Relaxed structures: Fd-3m Pd13Te3(111) on Im-3m W(111)

1 cell of Pd13Te3(111) on 4 of W(111), with [01-1] along [10-1]; the film is strained by −0.9% and −0.9% in the plane and +1.0% along its normal. The learned potential PET-MAD placed the film on the substrate, for up to three pairs of terminations. DFT then relaxed up to 6 Å on each side of the interface, with the rest of the substrate held and the rest of the film rigid, and the same atoms of each slab alone.

The interface (52 Pd, 12 Te and 52 W atoms), relaxed in r2SCAN+rVV10:
116
Lattice="8.9346 0 0 -4.4673 7.7376 0 0 0 38.4" pbc="T T F"
W -2.229 3.865 6.629
W 2.238 3.865 6.629
W -4.463 7.734 6.629
W 0.005 7.734 6.629
W 2.24 1.286 7.359
W 6.708 1.286 7.359
W 0.007 5.154 7.359
W 4.474 5.154 7.359
W 0.004 2.573 8.146
W 4.471 2.573 8.146
W -2.229 6.442 8.146
W 2.238 6.442 8.146
W -2.23 3.867 9.116
W 2.238 3.867 9.116
W -4.463 7.735 9.116
W 0.004 7.735 9.116
W 2.237 1.288 10.032
W 6.704 1.288 10.032
W 0.003 5.157 10.032
W 4.47 5.157 10.032
W 0.002 2.579 10.942
W 4.469 2.579 10.942
W -2.232 6.447 10.942
W 2.235 6.447 10.942
W 0 0 11.865
W 4.467 0 11.865
W -2.234 3.869 11.865
W 2.234 3.869 11.865
W 2.231 1.291 12.786
W 6.707 1.29 12.785
W 0.003 5.152 12.785
W 4.472 5.156 12.787
W 0.004 2.577 13.697
W 4.468 2.579 13.678
W -2.233 6.448 13.678
W 2.237 6.446 13.682
W 4.468 -0.001 14.617
W -2.234 3.869 14.627
W 2.236 3.873 14.623
W 4.464 7.733 14.623
W 2.243 1.284 15.484
W 6.701 1.281 15.479
W 0.007 5.162 15.479
W 4.479 5.152 15.517
W 0.004 2.576 16.448
W 4.465 2.559 16.411
W -2.217 6.46 16.41
W 2.225 6.453 16.423
W 2.318 3.916 17.279
W 6.619 3.915 17.28
W 4.469 7.639 17.28
W 0.005 7.735 17.294
Pd 6.818 1.35 18.144
Pd 0.005 5.028 18.144
Pd 2.107 1.361 18.157
Pd 4.454 5.163 18.337
Pd 4.468 2.473 19.069
Pd -2.147 6.498 19.067
Pd 2.13 6.507 19.098
Te -0.009 2.585 19.301
Pd 2.242 3.87 20.024
Pd 6.687 3.875 20.013
Pd 4.468 7.729 20.025
Te 4.455 0.002 20.1
Te 4.449 5.168 20.998
Pd 2.335 1.23 21.086
Pd 6.579 1.222 21.081
Pd -0.004 5.29 21.084
Pd -0.014 2.581 21.809
Pd 4.459 2.791 21.887
Pd -2.422 6.346 21.886
Pd 2.405 6.346 21.912
Pd 0.002 7.732 22.863
Pd -0.006 0.118 22.959
Pd -2.147 3.817 22.955
Pd 2.124 3.81 22.956
Te 2.224 1.292 23.795
Te 6.691 1.291 23.793
Te -0.01 5.161 23.797
Pd 4.458 5.159 23.796
Pd 4.456 2.455 24.636
Pd -2.135 6.511 24.635
Pd 2.119 6.515 24.634
Pd -0.011 2.581 24.731
Pd 2.382 3.979 25.723
Pd 6.518 3.955 25.724
Pd 4.473 7.546 25.724
Pd 4.458 0.002 25.902
Pd 6.799 1.348 26.488
Pd 2.121 1.355 26.49
Pd -0.014 5.041 26.49
Te 4.457 5.159 26.578
Te -0.01 2.583 27.521
Pd 4.457 2.603 27.513
Pd -2.263 6.443 27.511
Pd 2.241 6.443 27.51
Te 4.459 0.004 28.388
Pd -0.007 0.11 28.622
Pd -2.155 3.821 28.622
Pd 2.132 3.823 28.622
Pd 4.456 5.164 29.107
Pd 2.403 1.196 29.195
Pd 6.518 1.193 29.191
Pd -0.013 5.366 29.194
Pd -0.011 2.587 30.277
Pd 4.458 2.687 30.438
Pd -2.333 6.409 30.436
Pd 2.306 6.407 30.436
Pd 4.452 0.011 31.015
Te 8.919 0.021 31.322
Te -2.23 3.876 31.322
Te 2.215 3.872 31.321
Pd 2.205 1.306 31.817
Pd 6.697 1.309 31.814
Pd -0.008 5.159 31.817
Pd 4.456 5.167 31.816

The strained slab of Fd-3m Pd13Te3(111) alone (52 Pd and 12 Te atoms), relaxed in r2SCAN+rVV10:
64
Lattice="8.9346 0 0 -4.4673 7.7376 0 0 0 26.88" pbc="T T F"
Pd 6.808 1.344 6.763
Pd 2.115 1.353 6.752
Pd -0.001 5.027 6.766
Pd 4.466 5.155 6.842
Te -0.007 2.575 7.331
Pd 4.465 2.476 7.463
Pd -2.15 6.494 7.465
Pd 2.133 6.498 7.479
Te 4.458 0 8.115
Pd 8.927 0.006 8.299
Pd 2.218 3.861 8.299
Pd 6.694 3.867 8.316
Te 4.443 5.162 9.316
Pd 2.339 1.219 9.446
Pd 6.572 1.228 9.453
Pd -0.018 5.287 9.456
Pd -0.013 2.577 9.869
Pd 4.452 2.799 10.192
Pd -2.44 6.337 10.192
Pd 2.404 6.34 10.21
Pd 4.446 0.001 11.035
Pd -0.009 0.156 11.223
Pd -2.118 3.792 11.212
Pd 2.083 3.782 11.222
Te 2.218 1.287 12.071
Te 6.685 1.286 12.069
Te -0.015 5.156 12.073
Pd 4.452 5.154 12.072
Pd 4.45 2.45 12.912
Pd -2.141 6.506 12.911
Pd 2.113 6.51 12.911
Pd -0.016 2.575 13.007
Pd 6.512 3.949 14
Pd 2.377 3.974 13.999
Pd 4.467 7.541 14
Pd -0.015 7.734 14.178
Pd 2.115 1.35 14.766
Pd 6.793 1.343 14.764
Pd -0.02 5.035 14.766
Te 4.452 5.154 14.854
Te -0.015 2.577 15.797
Pd 4.451 2.597 15.789
Pd -2.269 6.437 15.787
Pd 2.236 6.437 15.786
Te -0.013 7.736 16.664
Pd -0.013 0.105 16.898
Pd -2.161 3.815 16.898
Pd 2.126 3.817 16.898
Pd 4.45 5.159 17.383
Pd 2.397 1.19 17.471
Pd 6.512 1.187 17.468
Pd -0.019 5.36 17.47
Pd -0.016 2.582 18.553
Pd 4.453 2.681 18.715
Pd -2.338 6.403 18.712
Pd 2.3 6.401 18.712
Pd 4.446 0.005 19.291
Te 8.913 0.016 19.598
Te 2.209 3.867 19.597
Te 6.699 3.87 19.598
Pd 2.2 1.3 20.093
Pd 6.691 1.303 20.09
Pd -0.013 5.153 20.093
Pd 4.451 5.161 20.092

The interface (52 Pd, 12 Te and 52 W atoms), relaxed in r2SCAN+rVV10:
116
Lattice="8.9346 0 0 -4.4673 7.7376 0 0 0 40.32" pbc="T T F"
W -2.229 3.865 7.23
W 2.238 3.865 7.23
W -4.463 7.734 7.23
W 0.005 7.734 7.23
W 2.24 1.286 7.961
W 6.708 1.286 7.961
W 0.007 5.154 7.961
W 4.474 5.154 7.961
W 0.004 2.573 8.748
W 4.471 2.573 8.748
W -2.229 6.442 8.748
W 2.238 6.442 8.748
W -2.23 3.867 9.718
W 2.238 3.867 9.718
W -4.463 7.735 9.718
W 0.004 7.735 9.718
W 2.237 1.288 10.634
W 6.704 1.288 10.634
W 0.003 5.157 10.634
W 4.47 5.157 10.634
W 0.002 2.579 11.544
W 4.469 2.579 11.544
W -2.232 6.447 11.544
W 2.235 6.447 11.544
W 0 0 12.466
W 4.467 0 12.466
W -2.234 3.869 12.466
W 2.234 3.869 12.466
W 2.233 1.289 13.393
W 6.709 1.287 13.389
W 0.003 5.152 13.385
W 4.47 5.157 13.377
W 0.006 2.569 14.305
W 4.468 2.565 14.275
W -2.224 6.452 14.279
W 2.23 6.451 14.283
W -2.234 3.875 15.205
W 2.237 3.877 15.208
W 0.004 7.731 15.225
W 4.468 7.718 15.235
W 2.244 1.278 16.125
W 6.696 1.282 16.103
W 0.008 5.155 16.109
W 4.468 5.154 16.057
W 0.001 2.573 17.02
W 4.472 2.574 16.976
W -2.2 6.446 17.019
W 2.207 6.45 17.045
W -2.209 3.892 17.837
W 2.237 3.888 17.844
W 4.456 0.002 17.939
W 4.477 7.646 17.866
Pd 4.481 5.035 18.749
Pd 6.86 1.44 18.776
Pd 1.985 1.487 18.831
Pd 0.017 5.118 18.843
Pd 4.428 2.271 19.566
Pd -2.338 6.633 19.657
Pd 2.397 6.597 19.694
Pd -2.259 4.03 20.359
Pd 2.251 4.011 20.385
Te -0.046 0.696 20.549
Pd 0.032 7.523 20.599
Pd -0.007 3.156 21.514
Pd 4.576 5.961 21.575
Pd 2.38 1.431 21.712
Pd 6.533 1.508 21.714
Te 4.449 3.383 21.839
Te 0.007 5.655 22.428
Pd -0.007 0.579 23.1
Pd -2.186 4.39 23.13
Pd 4.477 0.445 23.219
Pd 2.194 4.424 23.155
Pd -2.345 7.004 24.153
Pd 2.339 7.025 24.186
Pd -0.009 3.011 24.296
Pd 4.461 3.047 24.391
Te 2.227 1.791 25.086
Te 6.693 1.791 25.083
Pd -0.008 5.658 25.085
Te 4.461 5.66 25.085
Pd 4.464 0.625 25.924
Pd -2.351 4.309 25.925
Pd 2.333 4.307 25.925
Pd -0.008 0.502 26.021
Pd -0.022 3.273 27.013
Pd 2.067 6.839 27.013
Pd -2.068 6.866 27.013
Pd 4.46 3.08 27.192
Pd 2.12 1.735 27.779
Pd 6.796 1.726 27.777
Pd 4.463 5.78 27.78
Te -0.009 5.659 27.867
Te -0.005 0.502 28.798
Pd 4.462 0.482 28.797
Pd -2.222 4.383 28.8
Pd 2.208 4.384 28.799
Te 4.462 3.08 29.681
Pd -0.008 2.977 29.849
Pd -2.33 7.006 29.849
Pd 2.323 7.002 29.846
Pd 2.396 1.894 30.485
Pd 6.527 1.889 30.485
Pd 4.466 5.464 30.487
Pd -0.004 5.663 30.484
Pd -0.004 0.507 31.604
Pd 4.461 0.423 31.705
Pd -2.163 4.415 31.71
Pd 2.157 4.42 31.707
Pd 4.463 3.089 32.321
Te 0 3.123 32.499
Te -2.204 6.933 32.498
Te 2.197 6.941 32.496
Pd 2.189 1.771 33.1
Pd 6.741 1.776 33.101
Pd 4.462 5.72 33.101

The strained slab of Fd-3m Pd13Te3(111) alone (52 Pd and 12 Te atoms), relaxed in r2SCAN+rVV10:
64
Lattice="8.9346 0 0 -4.4673 7.7376 0 0 0 28" pbc="T T F"
Pd 4.472 3.119 6.914
Pd 2.144 1.768 7.69
Pd 6.809 1.77 7.67
Pd 4.481 5.811 7.689
Pd 0.012 5.694 7.827
Te 0.008 0.538 8.265
Pd 4.486 0.67 8.469
Pd -2.334 4.332 8.471
Pd 2.368 4.335 8.473
Pd 0.016 3.1 9.267
Pd -2.22 6.984 9.272
Pd 2.26 6.99 9.267
Te 4.483 3.114 9.403
Te 0.026 5.687 10.294
Pd 2.349 1.872 10.434
Pd 6.621 1.881 10.42
Pd 4.491 5.584 10.434
Pd 0.012 0.537 10.83
Pd 4.485 0.313 11.198
Pd -2.025 4.514 11.2
Pd 2.065 4.511 11.209
Pd 0.012 2.951 12.213
Pd 4.48 3.118 12.155
Pd -2.357 7.065 12.194
Pd 2.389 7.07 12.214
Te 2.248 1.828 13.08
Te 6.714 1.828 13.077
Pd 0.013 5.695 13.079
Te 4.481 5.697 13.079
Pd 4.485 0.662 13.918
Pd -2.33 4.346 13.919
Pd 2.354 4.344 13.919
Pd 0.013 0.538 14.015
Pd -0.001 3.31 15.007
Pd -2.047 6.903 15.007
Pd 2.088 6.876 15.007
Pd 4.481 3.117 15.186
Pd 2.142 1.772 15.773
Pd 6.817 1.763 15.771
Pd 4.484 5.817 15.774
Te 0.012 5.696 15.861
Te 0.016 0.539 16.792
Pd 4.483 0.519 16.791
Pd -2.201 4.42 16.794
Pd 2.229 4.421 16.793
Te 4.483 3.117 17.675
Pd 0.013 3.014 17.843
Pd -2.309 7.043 17.843
Pd 2.344 7.039 17.84
Pd 2.417 1.931 18.479
Pd 6.548 1.926 18.479
Pd 4.487 5.501 18.481
Pd 0.017 5.7 18.478
Pd 0.017 0.544 19.598
Pd 4.482 0.461 19.699
Pd -2.142 4.452 19.704
Pd 2.178 4.457 19.702
Pd 4.484 3.126 20.315
Te 0.021 3.16 20.494
Te -2.183 6.97 20.492
Te 2.218 6.978 20.491
Pd 2.21 1.808 21.094
Pd 6.762 1.813 21.095
Pd 4.483 5.757 21.096

The interface (52 Pd, 12 Te and 52 W atoms), relaxed in r2SCAN+rVV10:
116
Lattice="8.9346 0 0 -4.4673 7.7376 0 0 0 38.4" pbc="T T F"
W -2.229 3.865 6.563
W 2.238 3.865 6.563
W -4.463 7.734 6.563
W 0.005 7.734 6.563
W 2.24 1.286 7.294
W 6.708 1.286 7.294
W 0.007 5.154 7.294
W 4.474 5.154 7.294
W 0.004 2.573 8.081
W 4.471 2.573 8.081
W -2.229 6.442 8.081
W 2.238 6.442 8.081
W -2.23 3.867 9.051
W 2.238 3.867 9.051
W -4.463 7.735 9.051
W 0.004 7.735 9.051
W 2.237 1.288 9.967
W 6.704 1.288 9.967
W 0.003 5.157 9.967
W 4.47 5.157 9.967
W 0.002 2.579 10.877
W 4.469 2.579 10.877
W -2.232 6.447 10.877
W 2.235 6.447 10.877
W 0 0 11.8
W 4.467 0 11.8
W -2.234 3.869 11.8
W 2.234 3.869 11.8
W 2.236 1.292 12.723
W 6.703 1.288 12.719
W 0.004 5.156 12.723
W 4.466 5.155 12.723
W 0 2.576 13.627
W 4.473 2.576 13.623
W -2.234 6.449 13.607
W 2.236 6.45 13.627
W 4.469 0 14.549
W 8.93 0.003 14.542
W -2.233 3.868 14.549
W 2.234 3.869 14.534
W 2.244 1.279 15.439
W 6.708 1.286 15.417
W -0.002 5.16 15.432
W 4.481 5.155 15.439
W -2.236 6.449 16.339
W -0.022 2.578 16.406
W 4.493 2.564 16.397
W 2.224 6.469 16.406
W 2.252 3.86 17.074
W -2.244 3.955 17.191
W -4.4 7.7 17.154
W -0.081 7.703 17.193
Pd 6.704 1.289 18.123
Pd 2.201 1.371 18.175
Pd 0.103 5.094 18.163
Pd 4.384 5.15 18.175
Pd -2.195 6.431 18.986
Te -0.027 2.566 19.295
Te 4.46 2.587 19.265
Te 2.225 6.476 19.293
Pd 8.901 0.014 19.885
Pd 4.525 0.057 19.91
Pd 6.686 3.795 19.905
Pd 2.229 3.872 19.995
Pd 2.224 1.08 21.038
Pd -0.193 5.273 21.023
Pd 4.644 5.265 21.038
Pd 6.72 1.282 21.243
Pd 0.133 2.671 21.934
Pd 4.326 2.655 21.914
Pd 2.227 6.291 21.932
Te -2.241 6.449 21.967
Pd -0.003 0.007 22.842
Pd 4.456 0.007 22.841
Pd 6.682 3.872 22.839
Te 2.229 3.874 22.903
Te 6.682 1.3 23.8
Pd 2.22 1.425 23.889
Pd 0.083 5.102 23.89
Pd 4.34 5.114 23.887
Pd -2.253 6.459 24.476
Pd -0.178 2.481 24.654
Pd 4.622 2.506 24.654
Pd 2.199 6.651 24.654
Pd 2.214 3.88 25.647
Pd -2.251 4.004 25.743
Pd -4.378 7.685 25.741
Pd -0.129 7.689 25.743
Te 2.215 1.301 26.584
Pd 6.682 1.3 26.583
Te -0.019 5.171 26.582
Te 4.448 5.169 26.581
Pd 0.114 2.67 27.42
Pd 4.314 2.67 27.421
Pd 2.214 6.303 27.422
Pd -2.255 6.461 27.588
Pd 4.642 0.127 28.443
Pd 8.725 0.123 28.444
Pd 6.683 3.66 28.446
Pd 2.214 3.882 28.774
Pd 2.214 1.163 29.197
Pd -0.143 5.244 29.195
Pd 4.567 5.242 29.196
Te 6.685 1.301 29.359
Pd -0.02 2.599 30.346
Pd 4.446 2.597 30.344
Pd 2.211 6.463 30.345
Te -2.256 6.466 30.541
Pd -2.255 3.973 31.18
Pd -4.416 7.714 31.18
Pd -0.094 7.714 31.177
Te 2.215 3.883 31.318
Pd 6.678 1.312 31.849
Pd 2.212 1.419 31.867
Pd 0.082 5.118 31.865
Pd 4.346 5.121 31.866

The strained slab of Fd-3m Pd13Te3(111) alone (52 Pd and 12 Te atoms), relaxed in r2SCAN+rVV10:
64
Lattice="8.9346 0 0 -4.4673 7.7376 0 0 0 26.88" pbc="T T F"
Pd 2.244 1.305 6.8
Pd 6.71 1.283 6.793
Pd 4.459 5.142 6.798
Pd 0 5.158 6.777
Te 0.003 2.594 7.279
Te 4.468 2.579 7.277
Te 2.222 6.437 7.279
Pd -2.24 6.451 7.562
Pd 8.854 0.045 8.155
Pd 4.536 0.058 8.164
Pd 6.684 3.779 8.163
Pd 2.226 3.872 8.277
Pd 2.229 1.074 9.438
Pd -0.178 5.258 9.415
Pd 4.646 5.266 9.437
Pd 6.714 1.28 9.51
Pd 0.093 2.626 9.975
Pd 4.375 2.628 9.959
Pd 2.236 6.34 9.975
Te -2.224 6.437 10.206
Pd 4.5 0.019 11.08
Pd 8.903 0.016 11.072
Pd 6.693 3.822 11.079
Te 2.222 3.871 11.066
Te 6.688 1.29 12.024
Pd 2.227 1.415 12.113
Pd 0.089 5.092 12.114
Pd 4.346 5.104 12.112
Pd -2.246 6.449 12.701
Pd -0.172 2.471 12.878
Pd 4.628 2.497 12.879
Pd 2.206 6.641 12.879
Pd 2.22 3.87 13.871
Pd -2.244 3.994 13.968
Pd -4.372 7.675 13.966
Pd -0.123 7.679 13.968
Te 2.221 1.292 14.809
Pd 6.689 1.29 14.807
Te -0.013 5.161 14.807
Te 4.454 5.16 14.805
Pd 0.12 2.66 15.645
Pd 4.32 2.66 15.645
Pd 2.22 6.293 15.647
Pd -2.249 6.452 15.813
Pd 4.648 0.117 16.668
Pd 8.731 0.113 16.669
Pd 6.689 3.65 16.671
Pd 2.22 3.872 16.999
Pd 2.221 1.153 17.422
Pd -0.136 5.234 17.42
Pd 4.574 5.232 17.421
Te 6.691 1.291 17.584
Pd -0.014 2.589 18.571
Pd 4.452 2.587 18.569
Pd 2.218 6.453 18.57
Te -2.25 6.456 18.766
Pd -2.249 3.963 19.404
Pd -4.41 7.704 19.405
Pd -0.088 7.704 19.401
Te 2.221 3.873 19.542
Pd 6.685 1.302 20.073
Pd 2.218 1.409 20.091
Pd 0.088 5.108 20.089
Pd 4.352 5.111 20.091
